Relaxed surfaces of Ti4N5 (I4/m)

Miller indices refer to the conventional cell with roughly a = 6.7 Å, c = 4.2 Å. A slab's termination, or an adsorbate's site, needn't be the most stable one. Unless it was free, the lattice is the bulk crystal's, which may come from another functional.

A (001) slab with CO added as an adsorbate (1 C, 20 N, 1 O and 16 Ti atoms), relaxed in RPBE with the first 18 atoms held:
38
Lattice="6.7235 0 0 0 6.7235 0 0 0 20.964" pbc="T T F"
N 0 0 5.904
N 4.081 1.2 6.138
N 1.2 2.642 6.138
N 5.523 4.081 6.138
N 2.642 5.523 6.138
Ti 1.994 0.688 6.214
Ti 6.035 1.994 6.214
Ti 0.688 4.729 6.214
Ti 4.729 6.035 6.214
N 2.09 0.719 8.16
Ti 4.037 1.436 8.184
N 6.005 2.09 8.16
Ti 1.436 2.686 8.184
N 3.362 3.362 8.224
Ti 5.287 4.037 8.184
N 0.719 4.633 8.16
Ti 2.686 5.287 8.184
N 4.633 6.005 8.16
Ti 1.931 0.68 10.229
Ti 6.06 1.906 10.216
Ti 4.774 6.029 10.246
N 0.006 6.722 10.219
N 4.093 1.271 10.323
N 1.264 2.615 10.329
N 5.45 4.089 10.314
Ti 0.729 4.764 10.301
N 2.611 5.48 10.34
Ti 4.181 1.271 12.259
Ti 5.454 4.138 12.252
N 0.652 4.537 12.287
N 4.531 5.998 12.33
N 2.159 0.714 12.407
N 6.018 2.126 12.358
Ti 1.179 2.526 12.372
Ti 2.551 5.61 12.476
N 3.589 3.183 12.909
C 2.591 3.527 13.721
O 2.581 4.711 14.291

A (001) slab with CO added as an adsorbate (1 C, 20 N, 1 O and 16 Ti atoms), relaxed in RPBE with the first 18 atoms held:
38
Lattice="6.7235 0 0 0 6.7235 0 0 0 20.964" pbc="T T F"
N 0 0 5.904
N 4.081 1.2 6.138
N 1.2 2.642 6.138
N 5.523 4.081 6.138
N 2.642 5.523 6.138
Ti 1.994 0.688 6.214
Ti 6.035 1.994 6.214
Ti 0.688 4.729 6.214
Ti 4.729 6.035 6.214
N 2.09 0.719 8.16
Ti 4.037 1.436 8.184
N 6.005 2.09 8.16
Ti 1.436 2.686 8.184
N 3.362 3.362 8.224
Ti 5.287 4.037 8.184
N 0.719 4.633 8.16
Ti 2.686 5.287 8.184
N 4.633 6.005 8.16
Ti 1.927 0.666 10.109
Ti 6.031 1.922 10.235
Ti 0.686 4.808 10.242
N 1.272 2.613 10.323
N 5.454 4.08 10.313
N 2.637 5.458 10.33
Ti 4.771 6.039 10.265
N 0.019 6.718 10.25
N 4.048 1.257 10.353
Ti 1.247 2.675 12.249
Ti 5.416 4.099 12.241
Ti 4.189 1.371 12.302
Ti 2.742 5.096 12.26
N 5.995 2.119 12.37
N 0.735 4.519 12.384
N 4.541 5.976 12.365
N 3.375 3.31 12.537
N 2.142 0.688 13.136
C 1.563 0.468 14.202
O 1.017 0.251 15.229

A (001) slab with CO added as an adsorbate (1 C, 20 N, 1 O and 16 Ti atoms), relaxed in RPBE with the first 18 atoms held:
38
Lattice="6.7235 0 0 0 6.7235 0 0 0 20.964" pbc="T T F"
N 0 0 5.904
N 4.081 1.2 6.138
N 1.2 2.642 6.138
N 5.523 4.081 6.138
N 2.642 5.523 6.138
Ti 1.994 0.688 6.214
Ti 6.035 1.994 6.214
Ti 0.688 4.729 6.214
Ti 4.729 6.035 6.214
N 2.09 0.719 8.16
Ti 4.037 1.436 8.184
N 6.005 2.09 8.16
Ti 1.436 2.686 8.184
N 3.362 3.362 8.224
Ti 5.287 4.037 8.184
N 0.719 4.633 8.16
Ti 2.686 5.287 8.184
N 4.633 6.005 8.16
N 0 0 10.22
Ti 1.93 0.696 10.213
Ti 6.027 1.93 10.213
Ti 0.696 4.793 10.212
Ti 4.794 6.027 10.213
N 4.088 1.268 10.336
N 1.268 2.635 10.337
N 5.455 4.088 10.337
N 2.635 5.455 10.336
Ti 4.193 1.156 12.261
Ti 1.156 2.528 12.263
Ti 5.568 4.195 12.262
Ti 2.528 5.567 12.262
N 2.196 0.742 12.407
N 5.98 2.196 12.408
N 0.744 4.528 12.407
N 4.528 5.98 12.406
N 3.364 3.36 13.221
C 3.357 3.358 14.455
O 3.348 3.355 15.638

A (001) slab (20 N and 16 Ti atoms), relaxed in RPBE with the first 18 atoms held:
36
Lattice="6.7235 0 0 0 6.7235 0 0 0 20.964" pbc="T T F"
N 0 0 5.904
N 4.081 1.2 6.138
N 1.2 2.642 6.138
N 5.523 4.081 6.138
N 2.642 5.523 6.138
Ti 1.994 0.688 6.214
Ti 6.035 1.994 6.214
Ti 0.688 4.729 6.214
Ti 4.729 6.035 6.214
N 2.09 0.719 8.16
Ti 4.037 1.436 8.184
N 6.005 2.09 8.16
Ti 1.436 2.686 8.184
N 3.362 3.362 8.224
Ti 5.287 4.037 8.184
N 0.719 4.633 8.16
Ti 2.686 5.287 8.184
N 4.633 6.005 8.16
N 0.001 6.722 10.24
Ti 1.929 0.675 10.277
N 4.083 1.273 10.304
Ti 6.049 1.919 10.277
N 1.27 2.641 10.305
N 5.453 4.082 10.303
Ti 0.677 4.794 10.279
N 2.644 5.452 10.305
Ti 4.8 6.047 10.281
Ti 1.352 2.669 12.249
Ti 2.676 5.369 12.248
N 2.168 0.706 12.329
Ti 4.046 1.392 12.252
N 6.013 2.157 12.33
Ti 5.354 4.055 12.25
N 0.723 4.556 12.324
N 4.568 5.987 12.323
N 3.372 3.348 12.561

A (001) slab with OH added as an adsorbate (1 H, 20 N, 1 O and 16 Ti atoms), relaxed in RPBE with the first 18 atoms held:
38
Lattice="6.7235 0 0 0 6.7235 0 0 0 20.964" pbc="T T F"
N 0 0 5.904
N 4.081 1.2 6.138
N 1.2 2.642 6.138
N 5.523 4.081 6.138
N 2.642 5.523 6.138
Ti 1.994 0.688 6.214
Ti 6.035 1.994 6.214
Ti 0.688 4.729 6.214
Ti 4.729 6.035 6.214
N 2.09 0.719 8.16
Ti 4.037 1.436 8.184
N 6.005 2.09 8.16
Ti 1.436 2.686 8.184
N 3.362 3.362 8.224
Ti 5.287 4.037 8.184
N 0.719 4.633 8.16
Ti 2.686 5.287 8.184
N 4.633 6.005 8.16
Ti 1.886 0.663 10.259
N 4.091 1.264 10.301
Ti 6.019 1.961 10.312
N 1.263 2.641 10.317
N 5.482 4.111 10.254
Ti 0.648 4.746 10.325
N 2.636 5.47 10.301
Ti 4.825 5.99 10.338
N 6.713 6.72 10.263
Ti 4.066 1.363 12.243
N 2.147 0.7 12.326
N 5.956 2.172 12.295
Ti 1.403 2.682 12.266
N 0.817 4.56 12.311
Ti 2.614 5.439 12.251
N 4.539 6.007 12.319
N 3.359 3.314 12.601
Ti 5.235 4.048 12.679
O 5.498 4.23 14.505
H 6.064 4.934 14.859

A (130) slab with H added as an adsorbate (1 H, 40 N and 32 Ti atoms), relaxed in RPBE with the first 36 atoms held:
73
Lattice="8.352 0 0 2.088 10.6307 0 0 0 21.293" pbc="T T F"
N 4.176 2.074 5.982
N 8.352 2.074 5.982
N 4.176 6.131 6.078
N 8.352 6.131 6.078
Ti 4.176 0.034 6.229
Ti 8.352 0.034 6.229
N 2.088 0.134 6.209
N 6.264 0.134 6.209
N 2.088 4.163 6.238
N 6.264 4.163 6.238
Ti 2.088 6.479 6.17
Ti 6.264 6.479 6.17
N 2.088 8.415 6.244
N 6.264 8.415 6.244
Ti 2.088 2.119 6.395
Ti 6.264 2.119 6.395
Ti 4.176 4.215 6.376
Ti 8.352 4.215 6.376
N 2.088 6.386 8.122
N 6.264 6.386 8.122
Ti 2.088 8.459 8.106
Ti 6.264 8.459 8.106
N 2.088 10.52 8.14
N 6.264 10.52 8.14
N 2.088 2.123 8.346
N 6.264 2.123 8.346
N 4.176 4.336 8.341
N 8.352 4.336 8.341
Ti 4.176 10.574 8.261
Ti 8.352 10.574 8.261
Ti 2.088 4.214 8.398
Ti 6.264 4.214 8.398
Ti 4.176 6.461 8.461
Ti 8.352 6.461 8.461
N 4.176 8.495 8.469
N 8.352 8.495 8.469
N 2.07 0.01 10.337
N 6.289 0.008 10.349
Ti 6.275 2.042 10.329
Ti 2.076 2.053 10.326
N 6.257 4.175 10.449
Ti 4.176 4.296 10.391
Ti 8.349 4.302 10.391
N 4.192 6.386 10.449
N 8.327 6.388 10.449
N 2.089 4.191 10.452
Ti 4.156 8.549 10.526
Ti 8.367 8.546 10.525
Ti 0.013 0.041 10.647
Ti 4.171 0.048 10.624
N 2.085 8.602 10.641
N 6.266 8.636 10.646
N 4.174 2.118 10.657
N 8.349 2.135 10.65
Ti 2.103 4.315 12.413
Ti 6.233 4.286 12.414
Ti 4.227 6.387 12.397
Ti 8.27 6.372 12.399
N 4.159 0.044 12.529
Ti 6.256 8.597 12.544
N 0.157 0.064 12.638
Ti 4.124 2.046 12.59
Ti 8.3 2.188 12.59
N 4.182 4.312 12.561
N 8.353 4.304 12.571
Ti 2.057 8.366 12.568
N 4.188 8.357 12.594
N 8.366 8.358 12.594
N 6.307 2.334 12.69
N 2.114 2.362 12.7
N 2.098 6.398 12.815
N 6.269 6.372 12.798
H 1.157 0.02 12.9

A (130) slab with H added as an adsorbate (1 H, 40 N and 32 Ti atoms), relaxed in RPBE with the first 36 atoms held:
73
Lattice="8.352 0 0 2.088 10.6307 0 0 0 21.293" pbc="T T F"
N 4.176 2.074 5.982
N 8.352 2.074 5.982
N 4.176 6.131 6.078
N 8.352 6.131 6.078
Ti 4.176 0.034 6.229
Ti 8.352 0.034 6.229
N 2.088 0.134 6.209
N 6.264 0.134 6.209
N 2.088 4.163 6.238
N 6.264 4.163 6.238
Ti 2.088 6.479 6.17
Ti 6.264 6.479 6.17
N 2.088 8.415 6.244
N 6.264 8.415 6.244
Ti 2.088 2.119 6.395
Ti 6.264 2.119 6.395
Ti 4.176 4.215 6.376
Ti 8.352 4.215 6.376
N 2.088 6.386 8.122
N 6.264 6.386 8.122
Ti 2.088 8.459 8.106
Ti 6.264 8.459 8.106
N 2.088 10.52 8.14
N 6.264 10.52 8.14
N 2.088 2.123 8.346
N 6.264 2.123 8.346
N 4.176 4.336 8.341
N 8.352 4.336 8.341
Ti 4.176 10.574 8.261
Ti 8.352 10.574 8.261
Ti 2.088 4.214 8.398
Ti 6.264 4.214 8.398
Ti 4.176 6.461 8.461
Ti 8.352 6.461 8.461
N 4.176 8.495 8.469
N 8.352 8.495 8.469
N 2.087 0.012 10.317
N 6.265 0.009 10.316
Ti 6.262 2.044 10.318
Ti 2.09 2.051 10.313
Ti 4.18 4.283 10.403
Ti 8.348 4.286 10.405
N 2.087 4.185 10.461
N 6.264 4.169 10.456
N 4.19 6.39 10.468
N 8.337 6.39 10.468
Ti 4.186 8.565 10.528
Ti 8.342 8.564 10.529
Ti 4.173 0.065 10.597
Ti 8.354 0.062 10.59
N 6.264 8.641 10.644
N 4.175 2.125 10.65
N 8.353 2.121 10.653
N 2.089 8.63 10.667
Ti 6.263 4.24 12.424
Ti 2.089 4.257 12.419
Ti 4.297 6.394 12.401
Ti 8.23 6.393 12.403
N 4.172 0.049 12.53
N 8.355 0.036 12.529
Ti 4.179 2.037 12.59
Ti 8.348 2.045 12.587
N 4.182 4.309 12.568
N 8.345 4.306 12.569
N 4.183 8.369 12.586
N 8.344 8.369 12.585
Ti 2.09 8.694 12.555
Ti 6.264 8.678 12.557
N 6.267 2.318 12.697
N 2.087 2.357 12.716
N 6.264 6.371 12.81
N 2.087 6.368 13.087
H 2.088 6.37 14.122

A (130) slab with OH added as an adsorbate (1 H, 40 N, 1 O and 32 Ti atoms), relaxed in RPBE with the first 36 atoms held:
74
Lattice="8.352 0 0 2.088 10.6307 0 0 0 21.293" pbc="T T F"
N 4.176 2.074 5.982
N 8.352 2.074 5.982
N 4.176 6.131 6.078
N 8.352 6.131 6.078
Ti 4.176 0.034 6.229
Ti 8.352 0.034 6.229
N 2.088 0.134 6.209
N 6.264 0.134 6.209
N 2.088 4.163 6.238
N 6.264 4.163 6.238
Ti 2.088 6.479 6.17
Ti 6.264 6.479 6.17
N 2.088 8.415 6.244
N 6.264 8.415 6.244
Ti 2.088 2.119 6.395
Ti 6.264 2.119 6.395
Ti 4.176 4.215 6.376
Ti 8.352 4.215 6.376
N 2.088 6.386 8.122
N 6.264 6.386 8.122
Ti 2.088 8.459 8.106
Ti 6.264 8.459 8.106
N 2.088 10.52 8.14
N 6.264 10.52 8.14
N 2.088 2.123 8.346
N 6.264 2.123 8.346
N 4.176 4.336 8.341
N 8.352 4.336 8.341
Ti 4.176 10.574 8.261
Ti 8.352 10.574 8.261
Ti 2.088 4.214 8.398
Ti 6.264 4.214 8.398
Ti 4.176 6.461 8.461
Ti 8.352 6.461 8.461
N 4.176 8.495 8.469
N 8.352 8.495 8.469
N 2.103 0.013 10.319
N 6.249 0.015 10.322
Ti 2.143 2.044 10.414
Ti 6.21 2.051 10.389
N 2.088 4.162 10.44
Ti 4.176 4.188 10.401
N 6.265 4.184 10.441
Ti 8.354 4.256 10.388
N 4.156 6.398 10.428
N 8.376 6.38 10.436
Ti 4.206 8.557 10.532
Ti 8.325 8.554 10.528
Ti 8.347 0.059 10.622
N 4.179 2.114 10.632
N 8.344 2.117 10.645
N 2.086 8.645 10.635
N 6.267 8.609 10.648
Ti 4.18 0.081 10.751
Ti 2.101 4.245 12.414
Ti 6.258 4.315 12.404
Ti 4.11 6.374 12.378
Ti 8.435 6.371 12.392
N 8.343 0.04 12.507
N 4.176 4.345 12.516
N 8.354 4.324 12.535
N 4.17 8.361 12.547
Ti 2.087 8.591 12.529
N 4.192 0.037 12.609
Ti 8.337 2.038 12.577
N 2.039 2.34 12.6
N 6.292 2.37 12.627
Ti 6.272 8.397 12.575
N 8.355 8.357 12.554
N 2.085 6.402 12.789
N 6.261 6.424 12.814
Ti 4.234 1.918 12.954
O 4.157 2.075 14.807
H 3.879 1.353 15.388

A (130) slab (40 N and 32 Ti atoms), relaxed in RPBE with the first 36 atoms held:
72
Lattice="8.352 0 0 2.088 10.6307 0 0 0 21.293" pbc="T T F"
N 4.176 2.074 5.982
N 8.352 2.074 5.982
N 4.176 6.131 6.078
N 8.352 6.131 6.078
Ti 4.176 0.034 6.229
Ti 8.352 0.034 6.229
N 2.088 0.134 6.209
N 6.264 0.134 6.209
N 2.088 4.163 6.238
N 6.264 4.163 6.238
Ti 2.088 6.479 6.17
Ti 6.264 6.479 6.17
N 2.088 8.415 6.244
N 6.264 8.415 6.244
Ti 2.088 2.119 6.395
Ti 6.264 2.119 6.395
Ti 4.176 4.215 6.376
Ti 8.352 4.215 6.376
N 2.088 6.386 8.122
N 6.264 6.386 8.122
Ti 2.088 8.459 8.106
Ti 6.264 8.459 8.106
N 2.088 10.52 8.14
N 6.264 10.52 8.14
N 2.088 2.123 8.346
N 6.264 2.123 8.346
N 4.176 4.336 8.341
N 8.352 4.336 8.341
Ti 4.176 10.574 8.261
Ti 8.352 10.574 8.261
Ti 2.088 4.214 8.398
Ti 6.264 4.214 8.398
Ti 4.176 6.461 8.461
Ti 8.352 6.461 8.461
N 4.176 8.495 8.469
N 8.352 8.495 8.469
N 2.091 0.01 10.324
N 6.262 0.011 10.323
Ti 2.093 2.044 10.334
Ti 6.259 2.048 10.331
Ti 4.174 4.29 10.396
Ti 8.354 4.293 10.396
N 4.164 6.384 10.447
N 8.365 6.384 10.447
N 2.088 4.167 10.451
N 6.264 4.178 10.451
Ti 4.185 8.56 10.531
Ti 8.344 8.559 10.53
Ti 4.177 0.047 10.7
Ti 8.351 0.048 10.666
N 4.178 2.12 10.671
N 8.35 2.12 10.668
N 2.088 8.627 10.652
N 6.264 8.608 10.653
Ti 2.089 4.276 12.42
Ti 6.264 4.308 12.416
Ti 4.139 6.388 12.4
Ti 8.391 6.387 12.401
N 8.349 0.069 12.54
N 4.18 0.105 12.554
Ti 4.187 2.027 12.627
Ti 8.344 2.033 12.613
N 4.174 4.341 12.554
N 8.353 4.337 12.554
N 4.175 8.371 12.583
Ti 6.266 8.429 12.571
N 8.351 8.369 12.583
Ti 2.088 8.53 12.557
N 2.081 2.365 12.71
N 6.268 2.378 12.712
N 2.087 6.422 12.811
N 6.264 6.428 12.818

A (001) slab with O added as an adsorbate (25 N, 1 O and 20 Ti atoms), relaxed in RPBE with the first 27 atoms held:
46
Lattice="6.7235 0 0 0 6.7235 0 0 0 23.052" pbc="T T F"
N 0 0 5.906
N 4.084 1.197 6.139
N 1.197 2.64 6.139
N 5.527 4.084 6.139
N 2.64 5.527 6.139
Ti 1.992 0.696 6.215
Ti 6.027 1.992 6.215
Ti 0.696 4.731 6.215
Ti 4.731 6.027 6.215
N 2.078 0.725 8.158
Ti 4.037 1.431 8.203
N 5.998 2.078 8.158
Ti 1.431 2.687 8.203
N 3.362 3.362 8.226
Ti 5.292 4.037 8.203
N 0.725 4.645 8.158
Ti 2.687 5.292 8.203
N 4.645 5.998 8.158
N 0 0 10.276
Ti 1.94 0.693 10.276
N 4.081 1.243 10.276
Ti 6.031 1.94 10.276
N 1.243 2.643 10.276
N 5.48 4.081 10.276
Ti 0.693 4.784 10.276
N 2.643 5.48 10.276
Ti 4.784 6.031 10.276
N 5.952 2.128 12.276
N 2.091 0.75 12.392
Ti 4.099 1.448 12.435
Ti 1.369 2.641 12.446
N 3.369 3.348 12.371
Ti 5.352 4.004 12.43
N 0.745 4.63 12.395
Ti 2.691 5.221 12.373
N 4.621 5.979 12.4
Ti 1.985 0.736 14.376
N 4.058 1.141 14.419
N 1.208 2.527 14.37
N 5.539 4.159 14.389
Ti 0.668 4.862 14.425
N 2.67 5.48 14.391
Ti 4.632 5.962 14.369
N 0.073 6.643 14.734
Ti 5.956 1.983 14.98
O 5.927 2.154 16.613

A (001) slab with O added as an adsorbate (25 N, 1 O and 20 Ti atoms), relaxed in RPBE with the first 27 atoms held:
46
Lattice="6.7235 0 0 0 6.7235 0 0 0 23.052" pbc="T T F"
N 0 0 5.906
N 4.084 1.197 6.139
N 1.197 2.64 6.139
N 5.527 4.084 6.139
N 2.64 5.527 6.139
Ti 1.992 0.696 6.215
Ti 6.027 1.992 6.215
Ti 0.696 4.731 6.215
Ti 4.731 6.027 6.215
N 2.078 0.725 8.158
Ti 4.037 1.431 8.203
N 5.998 2.078 8.158
Ti 1.431 2.687 8.203
N 3.362 3.362 8.226
Ti 5.292 4.037 8.203
N 0.725 4.645 8.158
Ti 2.687 5.292 8.203
N 4.645 5.998 8.158
N 0 0 10.276
Ti 1.94 0.693 10.276
N 4.081 1.243 10.276
Ti 6.031 1.94 10.276
N 1.243 2.643 10.276
N 5.48 4.081 10.276
Ti 0.693 4.784 10.276
N 2.643 5.48 10.276
Ti 4.784 6.031 10.276
Ti 4.018 1.43 12.333
N 3.359 3.347 12.317
Ti 5.328 4.046 12.307
Ti 2.669 5.279 12.338
N 2.089 0.74 12.407
N 5.993 2.09 12.408
Ti 1.432 2.674 12.359
N 0.741 4.632 12.403
N 4.643 5.989 12.38
Ti 5.963 2.123 14.332
Ti 4.625 5.965 14.302
Ti 2.029 0.725 14.438
N 4.087 1.168 14.437
N 5.551 4.068 14.449
Ti 0.756 4.712 14.44
N 2.73 5.471 14.353
N 1.194 2.619 14.46
N 0.025 6.703 14.562
O 0.744 6.391 15.786

A (130) slab with O added as an adsorbate (40 N, 1 O and 32 Ti atoms), relaxed in RPBE with the first 36 atoms held:
73
Lattice="8.352 0 0 2.088 10.6307 0 0 0 21.293" pbc="T T F"
N 4.176 2.074 5.982
N 8.352 2.074 5.982
N 4.176 6.131 6.078
N 8.352 6.131 6.078
Ti 4.176 0.034 6.229
Ti 8.352 0.034 6.229
N 2.088 0.134 6.209
N 6.264 0.134 6.209
N 2.088 4.163 6.238
N 6.264 4.163 6.238
Ti 2.088 6.479 6.17
Ti 6.264 6.479 6.17
N 2.088 8.415 6.244
N 6.264 8.415 6.244
Ti 2.088 2.119 6.395
Ti 6.264 2.119 6.395
Ti 4.176 4.215 6.376
Ti 8.352 4.215 6.376
N 2.088 6.386 8.122
N 6.264 6.386 8.122
Ti 2.088 8.459 8.106
Ti 6.264 8.459 8.106
N 2.088 10.52 8.14
N 6.264 10.52 8.14
N 2.088 2.123 8.346
N 6.264 2.123 8.346
N 4.176 4.336 8.341
N 8.352 4.336 8.341
Ti 4.176 10.574 8.261
Ti 8.352 10.574 8.261
Ti 2.088 4.214 8.398
Ti 6.264 4.214 8.398
Ti 4.176 6.461 8.461
Ti 8.352 6.461 8.461
N 4.176 8.495 8.469
N 8.352 8.495 8.469
N 2.099 0.018 10.318
N 6.254 0.013 10.322
Ti 6.212 2.042 10.431
Ti 2.141 2.052 10.438
Ti 4.181 4.145 10.397
N 2.087 4.177 10.433
N 6.264 4.154 10.437
Ti 8.345 4.228 10.383
N 4.209 6.399 10.418
N 8.316 6.379 10.426
Ti 4.188 8.547 10.536
Ti 8.338 8.554 10.536
N 4.175 2.119 10.56
N 8.355 2.105 10.649
N 2.087 8.604 10.629
N 6.265 8.648 10.641
Ti 8.355 0.049 10.684
Ti 4.175 0.086 10.751
Ti 6.265 4.246 12.418
Ti 2.084 4.312 12.402
Ti 4.251 6.352 12.378
Ti 8.262 6.364 12.392
N 8.362 0.09 12.521
N 4.176 4.328 12.508
N 8.35 4.337 12.512
N 4.171 8.333 12.529
N 8.361 8.341 12.533
Ti 2.088 8.384 12.544
Ti 8.365 2.01 12.612
N 2.041 2.385 12.595
N 6.31 2.352 12.602
Ti 6.259 8.602 12.578
N 6.256 10.53 12.603
N 2.091 6.419 12.792
N 6.267 6.366 12.806
Ti 4.157 2.009 13.098
O 4.158 2.102 14.741

A (130) slab with O added as an adsorbate (40 N, 1 O and 32 Ti atoms), relaxed in RPBE with the first 36 atoms held:
73
Lattice="8.352 0 0 2.088 10.6307 0 0 0 21.293" pbc="T T F"
N 4.176 2.074 5.982
N 8.352 2.074 5.982
N 4.176 6.131 6.078
N 8.352 6.131 6.078
Ti 4.176 0.034 6.229
Ti 8.352 0.034 6.229
N 2.088 0.134 6.209
N 6.264 0.134 6.209
N 2.088 4.163 6.238
N 6.264 4.163 6.238
Ti 2.088 6.479 6.17
Ti 6.264 6.479 6.17
N 2.088 8.415 6.244
N 6.264 8.415 6.244
Ti 2.088 2.119 6.395
Ti 6.264 2.119 6.395
Ti 4.176 4.215 6.376
Ti 8.352 4.215 6.376
N 2.088 6.386 8.122
N 6.264 6.386 8.122
Ti 2.088 8.459 8.106
Ti 6.264 8.459 8.106
N 2.088 10.52 8.14
N 6.264 10.52 8.14
N 2.088 2.123 8.346
N 6.264 2.123 8.346
N 4.176 4.336 8.341
N 8.352 4.336 8.341
Ti 4.176 10.574 8.261
Ti 8.352 10.574 8.261
Ti 2.088 4.214 8.398
Ti 6.264 4.214 8.398
Ti 4.176 6.461 8.461
Ti 8.352 6.461 8.461
N 4.176 8.495 8.469
N 8.352 8.495 8.469
N 2.082 0.012 10.332
N 6.27 0.01 10.335
Ti 2.061 2.047 10.341
Ti 6.293 2.038 10.353
N 2.094 4.192 10.439
N 6.26 4.164 10.438
Ti 4.181 4.274 10.381
Ti 8.349 4.27 10.382
N 4.213 6.381 10.438
N 8.318 6.379 10.446
Ti 4.149 8.564 10.53
Ti 8.379 8.555 10.53
Ti 4.176 0.051 10.63
N 4.171 2.12 10.648
N 8.36 2.132 10.652
N 2.088 8.596 10.652
N 6.263 8.644 10.654
Ti 8.351 0.073 10.786
Ti 6.246 4.245 12.409
Ti 2.113 4.324 12.396
Ti 4.288 6.374 12.383
Ti 8.25 6.365 12.388
N 4.17 0.044 12.529
N 4.178 4.32 12.543
Ti 6.266 8.619 12.549
N 8.354 0.055 12.648
Ti 4.168 2.044 12.584
N 8.348 4.287 12.565
Ti 2.088 8.291 12.573
N 4.173 8.342 12.588
N 8.35 8.336 12.587
Ti 8.403 2.165 12.687
N 6.229 2.348 12.654
N 2.102 2.378 12.666
N 2.082 6.383 12.811
N 6.264 6.375 12.799
O 8.36 0.589 13.876
